Relaxed structures from a DFT study of these cases:
- the reaction MoCl5 → MoCl4* + Cl* at a full inhibitor layer of bis(dimethylamino)dimethylsilane (bound by SiMe2(NMe2)2 → SiC6H17N2* + ½ H2; 2.0 per nm²), less one molecule per cell, on bare Mo(110)
- MoCl5 adsorbed on a full inhibitor layer of bis(dimethylamino)dimethylsilane (bound by SiMe2(NMe2)2 → SiC6H17N2* + ½ H2; 2.0 per nm²), less one molecule per cell, on bare Mo(110)
- the reaction MoCl5 → MoCl4* + Cl* at a full inhibitor layer of bis(dimethylamino)dimethylsilane (bound by SiMe2(NMe2)2 → SiC6H17N2* + ½ H2; 2.0 per nm²) on bare Mo(110)
- MoCl5 adsorbed on a full inhibitor layer of bis(dimethylamino)dimethylsilane (bound by SiMe2(NMe2)2 → SiC6H17N2* + ½ H2; 2.0 per nm²) on bare Mo(110)

They can include metastable forms and reference structures, such as a clean host or a free molecule. Learned potentials proposed many of the starting structures, and made any amorphous part.

A slab (C18Cl5H51Mo89N6Si3), relaxed in r2SCAN+rVV10 with the first 44 atoms held:
172
Lattice="12.9631 0 0 -6.1003 11.8623 0 0 0 27.5" pbc="T T F"
Mo 6.482 0 6
Mo 9.15 0.539 6
Mo 11.819 1.078 6
Mo 1.525 1.618 6
Mo 4.194 2.157 6
Mo 6.863 2.696 6
Mo 9.532 3.235 6
Mo -0.762 3.774 6
Mo 1.906 4.314 6
Mo 4.575 4.853 6
Mo 7.244 5.392 6
Mo -3.05 5.931 6
Mo -0.381 6.47 6
Mo 2.288 7.01 6
Mo 4.957 7.549 6
Mo 7.625 8.088 6
Mo -2.669 8.627 6
Mo 0 9.166 6
Mo 2.669 9.706 6
Mo 5.338 10.245 6
Mo -4.957 10.784 6
Mo -2.288 11.323 6
Mo 0 0 8.223
Mo 2.669 0.539 8.223
Mo 5.338 1.078 8.223
Mo 8.007 1.618 8.223
Mo 10.676 2.157 8.223
Mo 0.381 2.696 8.223
Mo 3.05 3.235 8.223
Mo 5.719 3.774 8.223
Mo 8.388 4.314 8.223
Mo -1.906 4.853 8.223
Mo 0.763 5.392 8.223
Mo 3.431 5.931 8.223
Mo 6.1 6.47 8.223
Mo 8.769 7.01 8.223
Mo -1.525 7.549 8.223
Mo 1.144 8.088 8.223
Mo 3.813 8.627 8.223
Mo 6.482 9.166 8.223
Mo -3.813 9.706 8.223
Mo -1.144 10.245 8.223
Mo 1.525 10.784 8.223
Mo 4.194 11.323 8.223
Mo 6.476 0.002 10.432
Mo 4.208 2.145 10.426
Mo 6.859 2.693 10.417
Mo 9.511 3.258 10.428
Mo -0.388 6.47 10.439
Mo 2.262 7.016 10.428
Mo -4.951 10.778 10.441
Mo 9.142 0.542 10.468
Mo 11.791 1.04 10.481
Mo 1.526 1.599 10.475
Mo -0.768 3.772 10.456
Mo 1.916 4.329 10.454
Mo 4.566 4.862 10.47
Mo 7.253 5.416 10.488
Mo -3.035 5.954 10.453
Mo 4.938 7.54 10.482
Mo 7.624 8.085 10.456
Mo -2.673 8.609 10.487
Mo -0.005 9.164 10.46
Mo 2.688 9.729 10.478
Mo 5.357 10.268 10.493
Mo -2.281 11.306 10.453
Mo 8.373 4.363 12.506
Mo 3.767 8.566 12.549
Mo 2.703 0.61 12.61
Mo 5.291 1.102 12.559
Mo 7.955 1.657 12.57
Mo 10.586 2.154 12.622
Mo 0.303 2.632 12.598
Mo 3.046 3.228 12.601
Mo 5.637 3.791 12.598
Mo -1.878 4.846 12.6
Mo 0.861 5.36 12.568
Mo 6.147 6.535 12.646
Mo 1.172 8.032 12.57
Mo 6.463 9.168 12.604
Mo -3.732 9.64 12.603
Mo -1.158 10.304 12.6
Mo 1.524 10.768 12.61
Mo 3.547 5.941 12.733
Mo -1.447 7.418 12.673
Mo -6.044 11.832 12.676
Mo 8.765 7.052 12.77
Mo 4.09 11.419 12.979
Cl 1.45 3.857 14.464
H 5.51 4.302 14.519
C 5.013 5.35 14.454
H 7.663 1.225 14.637
H 5.921 6.022 14.632
C -2.583 9.921 14.57
H 1.527 10.818 14.63
Mo 11.836 1.181 14.658
H -1.533 10.311 14.681
Cl 5.777 10.545 14.694
C 2.66 10.797 14.733
Cl 1.453 0.605 14.806
Cl 10.935 3.48 14.775
H 8.3 2.905 14.933
H 2.853 9.734 14.934
H 1 7.737 14.995
H 0.102 9.281 14.959
N -1.089 7.509 15.119
H 3.515 7.592 15.146
H -3.136 10.711 15.086
N 8.906 7.398 15.16
H 9.439 5.35 15.256
C 7.959 1.97 15.408
H 6.845 7.863 15.368
C 0.13 8.291 15.403
H -0.064 5.706 15.509
Si -2.586 8.371 15.548
H 7.92 9.258 15.51
H 7.758 5.707 15.598
H -0.024 11.797 15.7
C 8.779 6.052 15.752
C 7.805 8.203 15.761
H 7.015 2.192 15.92
H -1.782 5.643 15.877
C -0.906 6.271 15.908
H 4.381 8.812 16.103
H 4.197 2.496 16.175
C 3.739 7.927 16.169
N 8.963 1.406 16.274
Si 4.596 5.281 16.34
H 0.31 8.392 16.482
Si 2.714 11.531 16.472
H 6.747 3.982 16.605
H 2.79 8.243 16.634
H 2.506 2.335 16.651
N 3.276 4.285 16.794
H 8.977 6.057 16.833
C -0.054 11.604 16.777
C 3.444 2.847 16.889
N 4.376 6.877 16.91
H 7.799 8.092 16.852
Cl -0.617 1.587 17.012
H -0.691 6.522 16.954
H -0.851 10.871 16.953
H 9.288 3.266 17.189
H 1.213 4.262 17.205
C 6.104 4.593 17.235
H 5.041 10.969 17.203
H 5.734 0.674 17.274
N 1.217 11.113 17.274
H 2 5.848 17.359
C -2.588 8.613 17.41
C 9.091 2.227 17.475
C 2.127 4.776 17.527
H 6.72 5.404 17.628
C 4.045 10.945 17.634
H -3.255 9.427 17.699
H -1.587 8.879 17.757
H 3.752 2.528 17.899
H -2.892 7.719 17.962
H 3.836 9.935 17.982
H 9.931 1.891 18.076
H 8.169 2.214 18.078
H 5.793 3.973 18.079
C 4.551 7.2 18.311
H 5.243 8.043 18.444
H 4.074 11.599 18.508
H 2.229 4.611 18.611
C 1.112 10.795 18.685
H 3.594 7.48 18.778
H 0.334 10.035 18.848
H 4.948 6.347 18.862
H 2.046 10.402 19.079
H 0.832 11.672 19.29

A slab (C18Cl5H51Mo89N6Si3, net moment 2.1 μB), relaxed in r2SCAN+rVV10 with the first 44 atoms held:
172
Lattice="12.9631 0 0 -6.1003 11.8623 0 0 0 27.5" pbc="T T F"
Mo 6.482 0 6
Mo 9.15 0.539 6
Mo 11.819 1.078 6
Mo 1.525 1.618 6
Mo 4.194 2.157 6
Mo 6.863 2.696 6
Mo 9.532 3.235 6
Mo -0.762 3.774 6
Mo 1.906 4.314 6
Mo 4.575 4.853 6
Mo 7.244 5.392 6
Mo -3.05 5.931 6
Mo -0.381 6.47 6
Mo 2.288 7.01 6
Mo 4.957 7.549 6
Mo 7.625 8.088 6
Mo -2.669 8.627 6
Mo 0 9.166 6
Mo 2.669 9.706 6
Mo 5.338 10.245 6
Mo -4.957 10.784 6
Mo -2.288 11.323 6
Mo 0 0 8.223
Mo 2.669 0.539 8.223
Mo 5.338 1.078 8.223
Mo 8.007 1.618 8.223
Mo 10.676 2.157 8.223
Mo 0.381 2.696 8.223
Mo 3.05 3.235 8.223
Mo 5.719 3.774 8.223
Mo 8.388 4.314 8.223
Mo -1.906 4.853 8.223
Mo 0.763 5.392 8.223
Mo 3.431 5.931 8.223
Mo 6.1 6.47 8.223
Mo 8.769 7.01 8.223
Mo -1.525 7.549 8.223
Mo 1.144 8.088 8.223
Mo 3.813 8.627 8.223
Mo 6.482 9.166 8.223
Mo -3.813 9.706 8.223
Mo -1.144 10.245 8.223
Mo 1.525 10.784 8.223
Mo 4.194 11.323 8.223
Mo 6.87 2.686 10.429
Mo -0.378 6.456 10.446
Mo 2.261 7.023 10.422
Mo 5.36 10.239 10.444
Mo -4.972 10.796 10.44
Mo 6.479 0.002 10.462
Mo 9.165 0.544 10.477
Mo 11.815 1.078 10.469
Mo 1.544 1.627 10.469
Mo 4.203 2.152 10.453
Mo 9.516 3.231 10.477
Mo -0.79 3.757 10.466
Mo 1.912 4.318 10.467
Mo 4.559 4.849 10.453
Mo 7.256 5.406 10.472
Mo -3.042 5.939 10.475
Mo 4.943 7.545 10.466
Mo 7.634 8.098 10.471
Mo -2.678 8.619 10.482
Mo -0.01 9.165 10.459
Mo 2.671 9.715 10.458
Mo -2.293 11.312 10.466
Mo 5.654 3.799 12.539
Mo 0.818 5.375 12.542
Mo 2.682 0.567 12.573
Mo 5.332 1.09 12.586
Mo 7.972 1.646 12.64
Mo 0.358 2.693 12.563
Mo 8.404 4.338 12.585
Mo -1.94 4.831 12.59
Mo 3.469 5.92 12.618
Mo 6.116 6.513 12.607
Mo -1.487 7.512 12.642
Mo 1.162 8.056 12.563
Mo 3.809 8.608 12.567
Mo 6.494 9.18 12.578
Mo -3.754 9.706 12.638
Mo -1.159 10.288 12.644
Mo 1.538 10.714 12.62
Mo 4.153 11.328 12.609
Mo 6.854 11.855 12.59
Mo 3.003 3.2 12.734
Mo 10.701 2.109 12.757
Mo 8.714 7.042 12.752
C 4.957 5.349 14.304
H 5.583 4.379 14.422
C -2.668 10.013 14.626
C 3.09 10.914 14.567
H 5.666 6.104 14.735
H -1.573 10.267 14.745
H 1.999 10.637 14.686
H 0.713 3.203 14.816
H 8.701 3.587 14.943
H -2.326 5.504 14.852
N 7.897 1.635 15.008
H 1.223 4.931 14.952
N -1.419 7.406 14.99
H 7.694 9.492 14.978
H 5.673 11.506 14.997
H -0.102 1.05 15.082
H 5.799 1.544 15.091
N 10.796 1.553 15.135
N 2.778 3.528 15.107
H -0.574 5.494 15.143
H 0.691 7.391 15.118
N 8.62 7.562 15.148
H 6.57 8.112 15.085
H 3.581 10.089 15.1
H 3.793 7.659 15.212
H -3.143 10.832 15.185
H 6.978 3.488 15.325
C 1.382 3.916 15.331
H 2.222 1.511 15.435
C -1.505 5.996 15.397
H -0.039 8.99 15.37
H 0.483 11.842 15.35
Si 9.299 0.635 15.51
C 11.92 0.629 15.461
C 7.944 3.023 15.501
C 7.52 8.521 15.458
C 6.657 1.045 15.566
H 3.955 1.825 15.599
C -0.158 7.926 15.574
Si -2.803 8.42 15.557
H 10.373 3.555 15.729
Si 3.889 4.838 15.745
H 7.349 5.99 15.733
C 2.967 2.228 15.792
H 9.053 5.59 15.845
H -0.917 3.053 15.917
C 11.014 2.732 16.015
C 8.331 6.382 15.999
C 3.398 7.525 16.226
H 2.534 8.192 16.332
H 1.106 3.89 16.394
N 3.005 6.144 16.434
H 12.042 0.498 16.54
H -1.674 5.876 16.478
H 7.433 8.695 16.536
H 6.588 1.202 16.648
H 8.162 3.078 16.578
H -0.128 7.756 16.657
H 5.427 3.148 16.835
H 2.84 2.346 16.873
H 4.158 7.857 16.951
H 10.853 2.479 17.069
C 4.927 4.078 17.096
H 8.319 6.657 17.06
C 9.195 0.38 17.36
H 5.694 4.806 17.382
C -2.667 8.493 17.413
Cl -4.884 11.167 17.459
H 2.33 11.495 17.584
H -1.882 9.194 17.703
H 10.139 0.004 17.761
C 2.411 5.947 17.755
H 1.46 6.487 17.829
H 8.937 1.28 17.923
H -2.442 7.523 17.865
H -3.585 8.879 17.86
Cl 4.349 0.148 17.991
H 4.342 3.867 17.996
H 2.209 4.894 17.958
Cl 0.656 2.314 18.603
H 3.068 6.311 18.555
Mo 2.364 0.788 19.018
Cl 3.518 2.449 20.219
Cl -4.185 11.312 20.755

A slab (C18Cl5H51Mo89N6Si3, net moment 2 μB), relaxed in r2SCAN+rVV10 with the first 44 atoms held:
172
Lattice="12.9631 0 0 -6.1003 11.8623 0 0 0 27.5" pbc="T T F"
Mo 6.482 0 6
Mo 9.15 0.539 6
Mo 11.819 1.078 6
Mo 1.525 1.618 6
Mo 4.194 2.157 6
Mo 6.863 2.696 6
Mo 9.532 3.235 6
Mo -0.762 3.774 6
Mo 1.906 4.314 6
Mo 4.575 4.853 6
Mo 7.244 5.392 6
Mo -3.05 5.931 6
Mo -0.381 6.47 6
Mo 2.288 7.01 6
Mo 4.957 7.549 6
Mo 7.625 8.088 6
Mo -2.669 8.627 6
Mo 0 9.166 6
Mo 2.669 9.706 6
Mo 5.338 10.245 6
Mo -4.957 10.784 6
Mo -2.288 11.323 6
Mo 0 0 8.223
Mo 2.669 0.539 8.223
Mo 5.338 1.078 8.223
Mo 8.007 1.618 8.223
Mo 10.676 2.157 8.223
Mo 0.381 2.696 8.223
Mo 3.05 3.235 8.223
Mo 5.719 3.774 8.223
Mo 8.388 4.314 8.223
Mo -1.906 4.853 8.223
Mo 0.763 5.392 8.223
Mo 3.431 5.931 8.223
Mo 6.1 6.47 8.223
Mo 8.769 7.01 8.223
Mo -1.525 7.549 8.223
Mo 1.144 8.088 8.223
Mo 3.813 8.627 8.223
Mo 6.482 9.166 8.223
Mo -3.813 9.706 8.223
Mo -1.144 10.245 8.223
Mo 1.525 10.784 8.223
Mo 4.194 11.323 8.223
Mo 6.873 2.687 10.428
Mo -0.379 6.454 10.45
Mo 2.258 7.019 10.425
Mo 5.357 10.238 10.442
Mo -4.971 10.797 10.437
Mo 6.48 0.005 10.457
Mo 9.165 0.545 10.476
Mo 11.814 1.079 10.466
Mo 1.546 1.63 10.47
Mo 4.203 2.155 10.456
Mo 9.517 3.232 10.478
Mo -0.79 3.76 10.47
Mo 1.913 4.316 10.473
Mo 4.559 4.848 10.453
Mo 7.258 5.406 10.473
Mo -3.041 5.942 10.479
Mo 4.941 7.544 10.464
Mo 7.633 8.097 10.468
Mo -2.676 8.617 10.481
Mo -0.01 9.16 10.459
Mo 2.669 9.712 10.457
Mo -2.289 11.315 10.46
Mo 5.653 3.799 12.538
Mo 2.687 0.573 12.571
Mo 5.333 1.098 12.588
Mo 7.973 1.651 12.641
Mo 0.36 2.686 12.56
Mo 8.406 4.341 12.587
Mo -1.941 4.834 12.596
Mo 0.819 5.366 12.562
Mo 3.476 5.916 12.615
Mo 6.124 6.516 12.606
Mo 1.158 8.049 12.562
Mo 3.809 8.604 12.568
Mo 6.489 9.184 12.569
Mo -3.757 9.711 12.623
Mo -1.153 10.294 12.626
Mo 1.535 10.715 12.612
Mo 4.15 11.327 12.603
Mo 6.858 11.857 12.58
Mo -1.492 7.514 12.658
Mo 10.709 2.101 12.762
Mo 2.995 3.196 12.759
Mo 8.708 7.058 12.755
C 4.983 5.34 14.293
H 5.596 4.362 14.418
C 3.065 10.901 14.548
C -2.655 10.06 14.591
H 5.714 6.097 14.694
H -1.548 10.273 14.699
H 1.974 10.621 14.669
H 0.668 3.456 14.861
H 1.307 5.144 14.892
H -2.373 5.532 14.887
N 7.894 1.638 15.011
H 8.737 3.577 14.975
N -1.447 7.432 15.019
H 7.721 9.592 14.984
H 5.641 11.423 14.996
H -0.11 0.95 15.07
H 5.792 1.596 15.085
H 3.936 7.702 15.105
H 6.565 8.245 15.089
H 3.553 10.072 15.078
H -3.094 10.911 15.132
N 10.805 1.485 15.15
N 2.749 3.636 15.178
H -0.635 5.511 15.245
H 0.664 7.408 15.153
N 8.599 7.644 15.163
H 6.546 0.008 15.311
C 1.38 4.143 15.346
H 7.013 3.51 15.355
H -0.056 9.001 15.438
C 11.912 0.538 15.465
Si 9.278 0.607 15.515
H 2.085 1.663 15.485
C 7.97 3.021 15.527
C -1.57 6.024 15.456
Si -2.811 8.479 15.542
C 7.524 8.627 15.468
C 6.639 1.066 15.552
C -0.182 7.934 15.623
H 3.806 1.897 15.783
H 10.426 3.494 15.769
Si 3.93 4.903 15.764
H 8.964 5.647 15.832
H 7.278 6.14 15.818
C 2.825 2.347 15.912
H -0.874 2.953 15.941
C 11.05 2.652 16.038
C 8.295 6.475 16.027
C 3.533 7.638 16.124
H 2.658 8.298 16.178
H 1.086 4.238 16.401
N 3.158 6.277 16.437
H 12.025 0.408 16.549
H -1.77 5.934 16.532
H 6.576 1.204 16.639
H 8.195 3.057 16.602
H 7.425 8.785 16.551
H -0.162 7.729 16.699
H 4.286 8.033 16.825
H 5.404 3.156 16.858
H 2.612 2.475 16.979
H 10.875 2.387 17.086
C 4.941 4.105 17.12
H 8.363 6.736 17.088
C 9.152 0.321 17.35
H 5.74 4.794 17.414
C -2.72 8.718 17.387
H -1.858 9.34 17.642
H 2.218 11.507 17.558
H 3.951 11.698 17.739
C 2.597 6.184 17.784
H -3.604 9.243 17.759
H 1.728 6.837 17.88
H 9.014 1.221 17.953
H 4.33 3.933 18.01
H 2.251 5.175 18.01
H -2.614 7.788 17.952
Cl 9.546 4.509 18.616
H 3.329 6.475 18.55
Cl 0.409 3.113 18.749
Cl -0.669 6.221 19.082
Mo -1.458 4.028 19.725
Cl 10.71 1.846 20.162
Cl -1.327 4.565 21.89

A slab (C18Cl5H51Mo89N6Si3, net moment 2 μB), relaxed in r2SCAN+rVV10 with the first 44 atoms held:
172
Lattice="12.9631 0 0 -6.1003 11.8623 0 0 0 27.5" pbc="T T F"
Mo 6.482 0 6
Mo 9.15 0.539 6
Mo 11.819 1.078 6
Mo 1.525 1.618 6
Mo 4.194 2.157 6
Mo 6.863 2.696 6
Mo 9.532 3.235 6
Mo -0.762 3.774 6
Mo 1.906 4.314 6
Mo 4.575 4.853 6
Mo 7.244 5.392 6
Mo -3.05 5.931 6
Mo -0.381 6.47 6
Mo 2.288 7.01 6
Mo 4.957 7.549 6
Mo 7.625 8.088 6
Mo -2.669 8.627 6
Mo 0 9.166 6
Mo 2.669 9.706 6
Mo 5.338 10.245 6
Mo -4.957 10.784 6
Mo -2.288 11.323 6
Mo 0 0 8.223
Mo 2.669 0.539 8.223
Mo 5.338 1.078 8.223
Mo 8.007 1.618 8.223
Mo 10.676 2.157 8.223
Mo 0.381 2.696 8.223
Mo 3.05 3.235 8.223
Mo 5.719 3.774 8.223
Mo 8.388 4.314 8.223
Mo -1.906 4.853 8.223
Mo 0.763 5.392 8.223
Mo 3.431 5.931 8.223
Mo 6.1 6.47 8.223
Mo 8.769 7.01 8.223
Mo -1.525 7.549 8.223
Mo 1.144 8.088 8.223
Mo 3.813 8.627 8.223
Mo 6.482 9.166 8.223
Mo -3.813 9.706 8.223
Mo -1.144 10.245 8.223
Mo 1.525 10.784 8.223
Mo 4.194 11.323 8.223
Mo 6.87 2.686 10.43
Mo -0.379 6.456 10.444
Mo 2.261 7.022 10.423
Mo 5.359 10.24 10.441
Mo -4.972 10.797 10.437
Mo 6.479 0.003 10.46
Mo 9.163 0.546 10.476
Mo 11.814 1.078 10.465
Mo 1.545 1.627 10.469
Mo 4.204 2.154 10.454
Mo 9.514 3.23 10.475
Mo -0.79 3.757 10.465
Mo 1.913 4.318 10.467
Mo 4.561 4.849 10.453
Mo 7.257 5.406 10.472
Mo -3.042 5.939 10.474
Mo 4.943 7.546 10.464
Mo 7.635 8.099 10.47
Mo -2.678 8.619 10.482
Mo -0.01 9.163 10.459
Mo 2.67 9.714 10.457
Mo -2.292 11.312 10.466
Mo 5.655 3.8 12.544
Mo 0.817 5.372 12.545
Mo 2.685 0.569 12.57
Mo 5.331 1.094 12.587
Mo 7.971 1.642 12.648
Mo 0.361 2.691 12.556
Mo 8.403 4.338 12.583
Mo -1.938 4.828 12.584
Mo 3.47 5.922 12.616
Mo 6.12 6.52 12.604
Mo -1.489 7.509 12.645
Mo 1.162 8.053 12.562
Mo 3.808 8.61 12.568
Mo 6.494 9.184 12.572
Mo -3.756 9.707 12.637
Mo -1.158 10.29 12.64
Mo 1.537 10.715 12.616
Mo 4.155 11.327 12.603
Mo 6.855 11.856 12.588
Mo 3.003 3.201 12.743
Mo 10.701 2.104 12.754
Mo 8.714 7.046 12.753
C 4.966 5.364 14.299
H 5.606 4.403 14.42
C -2.67 10.014 14.628
C 3.098 10.891 14.558
H 5.67 6.132 14.718
H -1.574 10.27 14.741
H 2.005 10.62 14.678
H 0.708 3.284 14.836
H 1.255 5.001 14.931
H -2.311 5.497 14.873
H -0.091 1.028 15.031
N 7.899 1.601 15.035
H 8.685 3.56 14.974
N -1.414 7.405 14.996
H 7.715 9.507 15.008
H 5.682 11.481 14.997
H 5.8 1.496 15.126
N 10.808 1.529 15.121
N 2.78 3.566 15.119
H 0.696 7.396 15.108
N 8.622 7.565 15.147
H 6.578 8.143 15.115
H 3.586 10.061 15.086
H -0.566 5.498 15.196
H 3.82 7.678 15.216
H -3.141 10.837 15.182
C 1.392 3.99 15.336
C 11.941 0.61 15.443
H 6.968 3.446 15.363
C -1.503 6 15.424
H -0.035 8.993 15.367
H 0.495 11.8 15.371
Si 9.315 0.606 15.511
H 2.179 1.571 15.485
C 7.938 2.988 15.535
C 7.537 8.535 15.482
C 6.663 1.001 15.595
H 3.916 1.846 15.635
C -0.15 7.929 15.571
Si -2.799 8.418 15.553
H 10.382 3.536 15.68
H 7.335 6.003 15.724
C 2.94 2.277 15.834
Si 3.913 4.859 15.75
H 9.034 5.576 15.805
H -0.91 3.041 15.883
C 11.022 2.719 15.985
C 8.327 6.377 15.984
C 3.419 7.553 16.229
H 2.542 8.207 16.316
H 1.119 4.005 16.4
H 12.083 0.491 16.522
H -1.691 5.9 16.503
N 3.052 6.169 16.455
H 8.161 3.039 16.611
H 7.464 8.696 16.563
H 6.598 1.152 16.68
H -0.111 7.756 16.654
H 5.423 3.135 16.819
H 2.827 2.417 16.912
H 10.858 2.482 17.041
H 8.33 6.634 17.049
H 4.167 7.91 16.954
C 4.958 4.082 17.084
H 5.753 4.788 17.348
C 9.259 0.328 17.358
C -2.682 8.513 17.408
H 2.351 11.494 17.6
H -1.807 9.095 17.702
H 4.089 11.735 17.71
C 2.454 5.975 17.774
H 1.481 6.475 17.833
H -3.544 9.041 17.825
H -2.611 7.533 17.887
Cl 3.905 0.055 18.006
H 9.096 1.231 17.951
H 4.381 3.895 17.994
H 2.297 4.918 17.999
Cl -5.362 10.931 18.04
Cl 0.421 2.287 18.533
H 3.091 6.382 18.57
Mo 2.049 0.781 19.165
Cl 3.309 2.582 20.04
Cl -4.348 11.664 21.154

A slab (C18H51Mo88N6Si3), relaxed in r2SCAN+rVV10 with the first 44 atoms held:
166
Lattice="12.9631 0 0 -6.1003 11.8623 0 0 0 27.5" pbc="T T F"
Mo 6.482 0 6
Mo 9.15 0.539 6
Mo 11.819 1.078 6
Mo 1.525 1.618 6
Mo 4.194 2.157 6
Mo 6.863 2.696 6
Mo 9.532 3.235 6
Mo -0.762 3.774 6
Mo 1.906 4.314 6
Mo 4.575 4.853 6
Mo 7.244 5.392 6
Mo -3.05 5.931 6
Mo -0.381 6.47 6
Mo 2.288 7.01 6
Mo 4.957 7.549 6
Mo 7.625 8.088 6
Mo -2.669 8.627 6
Mo 0 9.166 6
Mo 2.669 9.706 6
Mo 5.338 10.245 6
Mo -4.957 10.784 6
Mo -2.288 11.323 6
Mo 0 0 8.223
Mo 2.669 0.539 8.223
Mo 5.338 1.078 8.223
Mo 8.007 1.618 8.223
Mo 10.676 2.157 8.223
Mo 0.381 2.696 8.223
Mo 3.05 3.235 8.223
Mo 5.719 3.774 8.223
Mo 8.388 4.314 8.223
Mo -1.906 4.853 8.223
Mo 0.763 5.392 8.223
Mo 3.431 5.931 8.223
Mo 6.1 6.47 8.223
Mo 8.769 7.01 8.223
Mo -1.525 7.549 8.223
Mo 1.144 8.088 8.223
Mo 3.813 8.627 8.223
Mo 6.482 9.166 8.223
Mo -3.813 9.706 8.223
Mo -1.144 10.245 8.223
Mo 1.525 10.784 8.223
Mo 4.194 11.323 8.223
Mo 6.872 2.687 10.431
Mo -0.38 6.457 10.446
Mo 2.261 7.022 10.423
Mo 5.359 10.237 10.439
Mo -4.972 10.796 10.436
Mo 6.48 0.005 10.459
Mo 9.163 0.545 10.476
Mo 11.812 1.075 10.466
Mo 1.545 1.628 10.465
Mo 4.2 2.159 10.46
Mo 9.519 3.23 10.479
Mo -0.788 3.761 10.461
Mo 1.911 4.32 10.472
Mo 4.561 4.85 10.454
Mo 7.255 5.404 10.474
Mo -3.045 5.944 10.477
Mo 4.941 7.542 10.467
Mo 7.633 8.096 10.473
Mo -2.675 8.619 10.481
Mo -0.007 9.162 10.459
Mo 2.67 9.715 10.457
Mo -2.288 11.313 10.459
Mo 5.653 3.797 12.542
Mo 2.682 0.569 12.565
Mo 5.328 1.096 12.587
Mo 7.975 1.648 12.635
Mo 0.368 2.692 12.556
Mo 8.409 4.346 12.586
Mo -1.928 4.829 12.585
Mo 0.806 5.371 12.554
Mo 3.463 5.907 12.626
Mo 6.118 6.52 12.62
Mo 1.168 8.052 12.559
Mo 3.813 8.604 12.563
Mo 6.485 9.183 12.571
Mo -3.76 9.709 12.628
Mo -1.149 10.298 12.629
Mo 1.541 10.717 12.623
Mo 4.153 11.329 12.611
Mo 6.86 11.853 12.579
Mo 10.714 2.116 12.749
Mo -1.494 7.507 12.654
Mo 2.989 3.189 12.752
Mo 8.713 7.049 12.755
C 4.955 5.334 14.32
H 5.574 4.355 14.426
C -2.661 10.063 14.608
C 3.093 10.925 14.585
H 5.693 6.098 14.702
H -1.558 10.307 14.699
H 2 10.644 14.689
N 7.914 1.658 15.046
H 0.772 3.174 14.98
H 8.753 3.59 14.97
H -2.314 5.543 14.968
H 5.684 11.495 15.022
H -0.085 1.023 15.133
H 5.824 1.606 15.093
N -1.411 7.448 15.056
H 7.725 9.562 15.072
H 3.586 10.094 15.107
H -3.119 10.908 15.14
N 10.824 1.532 15.226
H 1.221 4.888 15.167
H 0.693 7.416 15.173
N 8.623 7.627 15.233
H 3.857 7.667 15.192
H 6.588 8.209 15.17
H 6.573 0.026 15.344
N 2.815 3.529 15.296
H 7.023 3.533 15.303
H -0.575 5.542 15.264
H -0.011 9.03 15.351
Si 9.302 0.638 15.52
C 11.941 0.599 15.519
H 2.355 1.495 15.512
C 7.973 3.049 15.52
C 1.414 3.877 15.529
C -1.505 6.052 15.508
Si -2.792 8.482 15.535
C 6.662 1.086 15.581
C -0.145 7.98 15.611
C 7.542 8.595 15.554
H 4.051 1.874 15.779
Si 3.922 4.871 15.783
H 8.998 5.616 15.815
H -0.911 3.096 15.884
H 10.353 3.503 15.877
H 7.318 6.109 15.856
C 3.04 2.227 15.953
C 11.058 2.71 16.088
C 8.338 6.439 16.061
C 3.463 7.573 16.21
H 2.605 8.252 16.292
N 3.058 6.205 16.466
H 12.049 0.434 16.602
H 8.162 3.116 16.604
H 1.147 3.821 16.598
H -1.676 5.972 16.594
H 7.451 8.74 16.641
H 6.585 1.235 16.668
H -0.112 7.857 16.703
H 5.537 3.278 16.922
H 4.23 7.922 16.923
H 2.852 2.283 17.036
H 8.417 6.666 17.134
H 11.001 2.445 17.154
C 4.993 4.186 17.173
C 9.175 0.366 17.381
C -2.667 8.729 17.4
H 5.73 4.948 17.451
H -1.814 9.371 17.633
H 2.238 11.559 17.599
C 2.474 6.066 17.786
H -3.557 9.235 17.784
H 3.976 11.74 17.761
H 1.551 6.654 17.863
H 9.026 1.28 17.962
H 2.219 5.026 18
H -2.546 7.802 17.967
H 4.399 3.973 18.065
H 3.155 6.411 18.58
